Relaxed structures from a DFT study of gaseous ZnH(NEt2); name: (diethylamido)hydridozinc

They can include metastable forms and fragments. An ion may have rearranged or come apart. Learned potentials proposed many of the starting structures.

The neutral form of ZnH(NEt2) (4 C, 11 H, 1 N and 1 Zn atoms, singlet), relaxed in ωB97X-D3(BJ):
17
pbc="F F F"
Zn -0.156 -0.937 1.563
H -0.289 -1.72 2.866
C 0.829 1.89 1.332
C 0.481 1.359 -0.052
N 0 -0.003 0.005
C -0.347 -0.558 -1.284
C -0.847 -1.991 -1.162
H -0.056 1.879 1.993
H 1.621 1.279 1.801
H 1.196 2.927 1.29
H 1.378 1.43 -0.704
H -0.28 2.024 -0.514
H -1.128 0.058 -1.778
H 0.529 -0.536 -1.967
H -1.111 -2.415 -2.143
H -1.749 -2.042 -0.527
H -0.072 -2.642 -0.719

The cation of ZnH(NEt2) (4 C, 11 H, 1 N and 1 Zn atoms, charge +1, doublet), relaxed in ωB97X-D3(BJ):
17
pbc="F F F"
Zn -0.186 -0.976 1.601
H -0.335 -1.758 2.883
C 0.802 1.871 1.37
C 0.486 1.396 -0.039
N 0.006 0.033 -0.054
C -0.328 -0.563 -1.327
C -0.824 -1.991 -1.173
H -0.096 1.854 2.011
H 1.597 1.261 1.832
H 1.164 2.909 1.355
H 1.372 1.448 -0.703
H -0.282 2.027 -0.527
H -1.08 0.087 -1.816
H 0.571 -0.504 -1.971
H -1.071 -2.422 -2.153
H -1.743 -2.034 -0.563
H -0.052 -2.639 -0.724

The anion of ZnH(NEt2) (4 C, 11 H, 1 N and 1 Zn atoms, charge -1, doublet), relaxed in ωB97X-D3(BJ):
17
pbc="F F F"
Zn -2.196 0.296 0.761
H -3.486 0.071 -0.215
C 0.024 -1.77 -1.286
C -0.285 -0.262 -1.319
N -0.418 0.375 -0.031
C 0.834 0.467 0.679
C 0.797 1.534 1.771
H 0.973 -1.975 -0.763
H -0.778 -2.306 -0.75
H 0.102 -2.191 -2.306
H 0.516 0.235 -1.92
H -1.227 -0.119 -1.879
H 1.653 0.722 -0.035
H 1.155 -0.493 1.15
H 1.756 1.584 2.319
H 0.584 2.523 1.334
H -0.007 1.311 2.491
